Relaxed structures from a DFT study of gaseous SbMe3; name: trimethylantimony

They can include metastable forms and fragments. An ion may have rearranged or come apart. Learned potentials proposed many of the starting structures.

The neutral form of SbMe3 (3 C, 9 H and 1 Sb atoms, singlet), relaxed in ωB97X-D3(BJ):
13
pbc="F F F"
Sb -0.384 0.316 -1.067
C -1.687 -0.566 0.385
H -1.134 -0.786 1.31
H -2.113 -1.501 -0.01
H -2.514 0.121 0.615
C 0.464 1.735 0.294
H -0.267 2.524 0.521
H 1.352 2.205 -0.156
H 0.757 1.237 1.23
C 1.175 -1.13 -0.811
H 1.381 -1.281 0.258
H 0.876 -2.089 -1.259
H 2.094 -0.786 -1.309

The cation of SbMe3 (3 C, 9 H and 1 Sb atoms, charge +1, doublet), relaxed in ωB97X-D3(BJ):
13
pbc="F F F"
Sb -0.249 0.2 -0.68
C -1.821 -0.628 0.442
H -1.407 -0.903 1.425
H -2.207 -1.519 -0.069
H -2.618 0.118 0.562
C 0.503 1.882 0.33
H -0.297 2.624 0.452
H 1.337 2.311 -0.24
H 0.854 1.538 1.316
C 1.283 -1.226 -0.869
H 1.613 -1.485 0.149
H 0.893 -2.117 -1.379
H 2.116 -0.795 -1.439
